Relaxed structures from a DFT study of interstitial Cl in amorphous InGaZnO4

They can include metastable forms and reference structures, such as a clean host or a free molecule. Learned potentials proposed many of the starting structures, and made any amorphous part.

A periodic cell (1 Cl, 24 Ga, 24 In, 96 O and 24 Zn atoms, charge -1), relaxed in r2SCAN:
169
Lattice="12.9229 0 0 0 12.9229 0 0 0 12.9229" pbc="T T T"
O 1.762 6.875 0.044
O 0.121 1.534 0.083
O 8.612 8.305 0.084
O 5.946 0.672 0.175
Ga 6.719 5.105 0.236
Ga 12.901 10.68 0.155
O 11.432 9.791 0.689
In 3.934 0.416 0.773
O 1.682 4.121 0.852
O 8.378 5.634 0.937
O 6.51 10.428 0.967
O 11.031 0.201 1.118
Ga 9.772 6.938 1.121
In 6.852 8.377 1.207
Ga 3.673 4.279 1.309
O 4.744 8.168 1.31
O 3.495 11.004 1.358
O 5.623 4.357 1.545
Ga 0.062 0.44 1.595
O 0.508 11.576 1.621
O 8.196 12.714 1.552
In 9.403 3.971 1.696
O 2.096 0.804 1.924
Zn 6.83 1.057 1.949
O 11.264 2.817 1.866
Ga 1.85 6.909 1.901
In 12.73 4.47 1.965
O 10.881 5.504 1.992
Ga 5.23 10.968 2.111
O 7.79 2.856 2.172
O 3.343 5.921 2.318
Ga 9.742 12.864 2.425
O 5.081 12.745 2.54
O 10.215 7.946 2.603
Zn 10.967 9.669 2.583
Zn 2.219 11.77 2.599
O 2.313 8.503 2.741
O 0.441 6.314 2.93
O 7.31 7.48 2.939
O 3.67 3.321 2.99
Ga 4.134 8.325 2.999
Ga 6.279 3.492 3.063
O 10.378 11.39 3.341
O 12.71 0.671 3.441
In 2.075 2.151 3.638
O 4.948 9.91 3.567
O 0.352 3.381 3.728
Zn 11.142 6.636 3.71
O 9.644 1.146 3.835
O 6.278 1.785 3.869
In 11.392 2.224 4.005
Zn 3.955 5.046 3.972
O 12.349 9.729 4.111
Ga 6.423 6.615 4.18
Zn 1.352 9.354 4.178
Cl 9.675 4.444 4.341
O 5.96 4.831 4.3
O 1.71 11.255 4.323
Zn 4.93 0.522 4.386
O 4.723 7.36 4.466
In 12.445 11.839 4.533
Zn 8.007 1.548 4.814
Zn 1.043 6.419 4.822
Zn 9.133 11.296 4.836
O 3.11 0.921 4.867
O 7.973 9.774 4.873
Zn 6.023 10.162 5.118
O 2.803 5.573 5.442
O 10.396 7.714 5.436
O 12.27 5.745 5.457
O 1.671 8.075 5.637
Ga 8.629 8.252 5.64
Zn 0.048 3.993 5.703
O 7.476 6.756 5.725
Zn 11.424 9.325 5.734
O 5.002 11.977 5.724
O 8.09 12.667 5.853
Zn 8.045 4.874 6.033
Zn 3.513 7.414 5.952
In 2.701 12.19 6.034
O 11.753 2.464 6.067
O 7.669 3 6.094
O 10.829 11.47 6.063
O 1.732 3.114 6.23
O 0.53 12.663 6.331
Zn 10.962 6.283 6.785
Ga 2.854 4.418 6.873
Zn 6.458 12.157 6.943
O 5.921 9.686 6.974
O 2.504 10.455 7.097
Zn 1.235 9.055 7.264
In 0.743 1.622 7.381
O 4.511 3.796 7.371
O 9.619 4.925 7.354
O 12.296 9.57 7.443
O 8.69 8.563 7.493
In 9.4 12.449 7.532
Ga 7.636 2.26 7.733
O 4.104 7.777 7.746
Zn 4.182 9.911 7.728
O 2.738 0.724 7.934
O 6.22 1.081 7.94
In 6.648 8.031 7.944
In 12.35 11.648 7.863
In 10.834 2.941 7.982
O 9.297 1.526 8.075
O 12.828 3.397 8.315
O 2.192 5.437 8.291
In 4.352 1.981 8.387
O 12.052 0.757 8.545
O 6.977 6.069 8.506
O 11.314 7.123 8.475
In 10.39 9.047 8.647
O 7.6 11.87 8.627
Zn 5.787 4.599 8.7
Ga 8.669 5.148 8.947
Ga 2.898 7.048 8.912
O 10.4 11.193 8.859
O 7.536 3.584 9.028
O 1.401 8.172 9.115
Zn 0.805 4.561 9.402
O 4.253 10.97 9.364
O 0.907 11.646 9.487
Ga 12.66 7.447 9.658
O 10.156 3.862 9.815
Ga 6.474 12.913 9.775
O 6.324 8.647 9.949
In 2.881 12.566 9.893
O 4.718 3.538 10.036
O 4.765 0.791 10.129
Zn 8.477 10.938 10.189
O 9.114 9.078 10.348
O 3.735 6.548 10.435
O 11.958 8.989 10.415
Zn 0.724 9.977 10.366
In 12.676 0.449 10.524
O 1.599 1.358 10.521
O 8.963 6.059 10.505
O 12.862 5.909 10.614
Ga 5.345 10.091 10.553
O 7.429 1.215 10.769
In 8.691 2.789 10.929
Ga 3.692 4.756 10.894
O 1.916 4.22 11.025
O 6.562 11.414 11.017
In 7.737 7.591 11.117
O 10.811 1.265 11.449
In 10.763 5.263 11.411
In 5.635 2.202 11.673
O 4.155 9.32 11.751
O 12.125 11.769 11.767
O 7 3.768 11.922
In 10.402 9.07 12.012
O 9.183 11.41 11.976
O 3.095 12.263 11.991
O 1.361 9.86 12.202
In 1.835 2.447 12.293
Ga 0.974 5.353 12.255
Ga 10.517 12.541 12.351
O 9.846 3.511 12.547
O 6.284 6.826 12.451
O 10.859 7.02 12.503
In 4.099 7.282 12.459
O 12.344 4.266 12.562
O 4.117 5.157 12.604
Ga 3.036 10.521 12.567
O 3.806 2.433 12.912
Ga 11.405 2.481 12.876
Zn 7.351 11.908 12.865

A periodic cell (1 Cl, 24 Ga, 24 In, 96 O and 24 Zn atoms, charge -1), relaxed in HSE06:
169
Lattice="12.9229 0 0 0 12.9229 0 0 0 12.9229" pbc="T T T"
O 1.746 6.864 0.046
O 0.129 1.567 0.136
O 8.616 8.301 0.092
Ga 12.897 10.691 0.125
O 5.949 0.692 0.175
Ga 6.723 5.107 0.247
O 11.429 9.801 0.658
In 3.942 0.409 0.756
O 1.671 4.122 0.854
O 8.384 5.619 0.944
O 6.491 10.424 0.956
O 11.014 0.207 1.113
Ga 9.764 6.923 1.139
In 6.849 8.392 1.205
Ga 3.664 4.293 1.318
O 4.751 8.143 1.304
O 3.487 10.97 1.359
O 5.619 4.349 1.539
Ga 0.034 0.435 1.596
O 0.498 11.583 1.591
O 8.169 12.685 1.613
In 9.416 3.965 1.695
O 2.11 0.789 1.917
Zn 6.835 1.067 1.946
O 11.263 2.824 1.87
Ga 1.849 6.902 1.897
In 12.73 4.458 1.971
O 10.884 5.493 2.003
Ga 5.218 10.961 2.108
O 7.799 2.874 2.174
O 3.336 5.918 2.323
Ga 9.739 12.857 2.426
O 5.05 12.736 2.522
O 10.239 7.946 2.591
Zn 10.979 9.678 2.566
Zn 2.205 11.766 2.572
O 2.319 8.485 2.746
O 0.449 6.294 2.926
O 7.301 7.481 2.916
O 3.66 3.327 2.985
Ga 4.14 8.315 2.991
Ga 6.288 3.499 3.056
O 10.379 11.389 3.34
O 12.693 0.652 3.438
In 2.094 2.128 3.596
O 4.972 9.889 3.556
O 0.369 3.343 3.714
Zn 11.153 6.637 3.705
O 9.655 1.155 3.822
O 6.28 1.788 3.849
In 11.398 2.209 4.006
Zn 3.96 5.049 3.977
O 12.361 9.744 4.107
Ga 6.432 6.622 4.171
Zn 1.367 9.366 4.174
Cl 9.709 4.428 4.344
O 5.968 4.838 4.28
O 1.715 11.271 4.311
Zn 4.923 0.522 4.367
O 4.724 7.342 4.454
In 12.454 11.837 4.54
Zn 8.018 1.565 4.803
Zn 1.053 6.428 4.821
Zn 9.145 11.304 4.845
O 3.109 0.941 4.879
O 7.984 9.783 4.906
Zn 6.026 10.171 5.13
O 10.398 7.733 5.439
O 2.802 5.556 5.454
O 12.285 5.747 5.46
O 1.681 8.079 5.628
Zn 0.055 3.984 5.653
O 7.506 6.751 5.694
Ga 8.632 8.257 5.656
Zn 11.434 9.339 5.73
O 5.032 11.983 5.718
O 8.133 12.695 5.867
Zn 8.07 4.878 6.018
Zn 3.521 7.401 5.95
In 2.692 12.205 6.024
O 11.748 2.487 6.072
O 7.679 3.01 6.091
O 10.849 11.474 6.061
O 1.691 3.126 6.3
O 0.536 12.662 6.327
Zn 10.967 6.304 6.773
Ga 2.835 4.419 6.894
Zn 6.483 12.251 6.924
O 5.893 9.614 6.96
O 2.519 10.464 7.056
Zn 1.254 9.058 7.257
In 0.707 1.611 7.389
O 4.482 3.792 7.399
O 9.631 4.932 7.364
O 12.309 9.564 7.443
O 8.696 8.544 7.511
In 9.431 12.479 7.543
Ga 7.642 2.278 7.731
Zn 4.174 9.898 7.738
O 4.052 7.766 7.756
O 6.215 1.12 7.932
In 12.371 11.619 7.857
O 2.725 0.734 7.954
In 10.806 2.999 7.967
In 6.667 8.039 7.972
O 9.309 1.556 8.057
O 2.158 5.431 8.305
In 4.339 1.977 8.393
O 12.782 3.291 8.439
O 12.045 0.68 8.529
O 6.968 6.071 8.478
O 11.31 7.141 8.467
O 7.613 11.917 8.624
Zn 5.776 4.597 8.704
In 10.385 9.048 8.661
O 10.39 11.175 8.833
Ga 8.653 5.17 8.944
Ga 2.874 7.033 8.927
O 7.53 3.604 9.016
O 1.387 8.166 9.121
Zn 0.788 4.537 9.408
O 4.222 10.939 9.38
O 0.924 11.621 9.483
Ga 12.65 7.435 9.654
Ga 6.484 0 9.786
O 10.118 3.884 9.822
In 2.882 12.558 9.901
O 6.343 8.65 9.965
O 4.769 0.786 10.113
O 4.706 3.537 10.05
Zn 8.497 10.965 10.193
Zn 0.757 9.939 10.348
O 3.717 6.53 10.443
O 11.964 8.972 10.422
O 9.134 9.098 10.379
In 12.676 0.44 10.493
O 8.958 6.088 10.495
O 1.597 1.314 10.57
O 12.843 5.899 10.61
Ga 5.344 10.092 10.557
O 7.413 1.257 10.755
In 8.654 2.833 10.935
Ga 3.675 4.743 10.911
O 1.903 4.207 11.04
O 6.555 11.418 11
In 7.749 7.609 11.137
O 10.87 1.286 11.445
In 10.749 5.249 11.409
In 5.622 2.204 11.669
O 4.164 9.303 11.754
O 12.123 11.786 11.754
O 6.979 3.775 11.926
In 10.436 9.004 12.013
O 9.145 11.523 11.96
O 3.147 12.239 11.99
O 1.366 9.873 12.194
In 1.828 2.442 12.307
Ga 0.962 5.347 12.258
Ga 10.529 12.572 12.334
O 9.84 3.503 12.545
O 6.296 6.822 12.451
O 10.843 6.984 12.515
In 4.12 7.273 12.451
O 12.33 4.275 12.568
O 4.103 5.161 12.613
Ga 3.046 10.504 12.567
O 3.796 2.415 12.896
Ga 11.416 2.495 12.871
Zn 7.354 11.919 12.879

A periodic cell (24 Ga, 24 In, 96 O and 24 Zn atoms), relaxed in r2SCAN:
168
Lattice="12.9229 0 0 0 12.9229 0 0 0 12.9229" pbc="T T T"
O 1.826 6.906 0.026
O 5.968 0.634 0.147
O 8.511 8.334 0.083
O 0.031 1.657 0.233
Ga 11.13 2.141 0.17
Ga 6.755 5.045 0.206
Ga 12.786 10.723 0.301
In 3.932 0.392 0.697
O 11.316 9.783 0.753
O 6.306 10.401 0.797
O 10.688 0.408 0.943
O 1.858 3.922 0.948
O 8.481 5.48 0.938
Ga 9.454 7.043 1.116
In 6.685 8.398 1.107
Ga 3.723 4.282 1.285
O 4.63 8.095 1.27
O 3.388 10.932 1.362
O 5.629 4.375 1.49
Ga 0.279 0.59 1.718
O 0.421 11.683 1.704
O 8.027 12.453 1.733
O 11.221 3.05 1.949
In 0.047 4.314 1.94
Ga 1.839 6.877 1.887
O 2.155 0.845 2.013
Zn 6.782 0.951 1.97
In 9.265 3.87 1.974
O 7.607 2.768 2.113
Ga 5.141 10.93 2.063
O 3.308 5.865 2.328
Ga 9.656 12.794 2.4
O 4.973 12.699 2.496
O 10.361 7.566 2.607
Zn 10.962 9.429 2.646
Zn 2.235 11.775 2.63
O 7.35 7.351 2.695
O 0.391 6.205 2.823
O 2.299 8.416 2.809
O 3.912 3.285 3.02
Ga 6.053 3.36 3.047
Ga 4.132 8.243 2.999
O 10.365 11.312 3.265
O 12.512 0.726 3.415
O 4.991 9.828 3.505
O 9.602 1.196 3.697
In 2.243 2.257 3.766
O 0.451 3.34 3.755
O 6.241 1.673 3.908
O 9.92 4.557 3.934
In 11.28 2.374 4.025
Zn 4.051 5.128 3.977
Zn 10.874 6.33 4
Ga 6.574 6.527 4.071
O 12.328 9.685 4.081
O 6 4.786 4.222
Zn 1.335 9.337 4.203
O 1.648 11.242 4.313
Zn 4.935 0.391 4.388
O 4.836 7.292 4.436
In 12.373 11.84 4.43
Zn 7.991 1.422 4.743
Zn 1.013 6.393 4.735
O 7.981 9.656 4.832
Zn 9.124 11.198 4.786
O 3.143 0.859 4.891
Zn 6.039 10.093 5.085
O 2.798 5.555 5.395
Zn 8.669 4.715 5.54
O 12.276 5.698 5.46
O 7.749 6.563 5.505
O 10.431 7.711 5.506
O 1.666 8.019 5.615
Ga 8.643 8.18 5.694
Zn 11.448 9.332 5.743
O 4.984 11.874 5.711
Zn 0.081 3.959 5.765
O 8.095 12.572 5.806
O 7.979 2.963 5.917
Zn 3.532 7.386 5.893
O 11.707 2.489 6.038
O 10.822 11.437 6.009
In 2.654 12.149 6.026
O 1.817 3.064 6.149
O 0.511 12.679 6.284
Ga 2.915 4.393 6.821
Zn 11.066 6.279 6.856
Zn 6.447 12.135 6.906
O 5.9 9.671 6.952
O 2.467 10.413 7.059
In 0.786 1.614 7.34
O 4.586 3.797 7.303
O 9.731 4.884 7.305
Zn 1.219 8.997 7.259
O 8.623 8.54 7.521
O 12.298 9.574 7.457
In 9.37 12.426 7.515
Ga 7.697 2.316 7.579
O 4.127 7.741 7.696
Zn 4.155 9.914 7.697
O 6.279 1.122 7.828
In 12.337 11.667 7.796
O 2.735 0.74 7.947
In 10.869 2.88 7.996
In 6.566 8.058 7.996
O 9.291 1.498 8.068
O 12.877 3.465 8.159
In 4.402 1.981 8.321
O 2.258 5.343 8.275
O 12.055 0.824 8.489
O 11.272 7.171 8.498
In 10.35 9.073 8.633
O 7.572 11.83 8.598
Zn 5.83 4.617 8.667
O 6.991 6.156 8.665
Ga 2.909 6.994 8.846
O 10.43 11.208 8.828
O 7.578 3.614 8.9
Ga 8.713 5.162 8.863
O 1.397 8.054 9.016
O 4.17 10.951 9.342
Zn 0.797 4.565 9.362
O 0.84 11.718 9.479
Ga 12.661 7.492 9.625
Ga 6.498 0.006 9.723
O 10.226 3.825 9.832
In 2.866 12.587 9.888
O 4.723 3.526 9.981
O 6.288 8.706 9.989
O 4.786 0.778 10.052
Zn 8.284 10.801 10.196
O 9.078 9.017 10.341
O 3.744 6.51 10.378
In 12.611 0.477 10.481
O 9.009 5.992 10.492
O 11.905 8.975 10.454
Zn 0.415 10.236 10.547
O 1.538 1.355 10.589
O 12.795 5.924 10.56
Ga 5.243 10.119 10.574
O 7.443 1.216 10.734
Ga 3.666 4.715 10.841
In 8.733 2.773 10.883
O 1.851 4.274 11.036
In 7.69 7.487 11.001
O 6.49 11.434 10.98
O 10.758 1.187 11.345
In 10.733 5.202 11.536
In 5.658 2.183 11.632
O 4.048 9.287 11.725
O 12.084 11.745 11.791
O 7.035 3.755 11.853
In 10.354 9.015 12.025
O 9.083 11.312 11.956
O 3.08 12.208 11.972
Ga 0.915 5.546 12.138
Ga 10.4 12.473 12.213
In 1.796 2.496 12.3
O 1.214 9.894 12.295
O 6.312 6.769 12.43
In 4.068 7.237 12.385
O 4.099 5.124 12.546
O 9.866 3.41 12.62
O 10.722 6.977 12.633
Ga 2.932 10.468 12.57
O 3.822 2.349 12.793
O 12.411 4.631 12.829
Zn 7.282 11.894 12.866
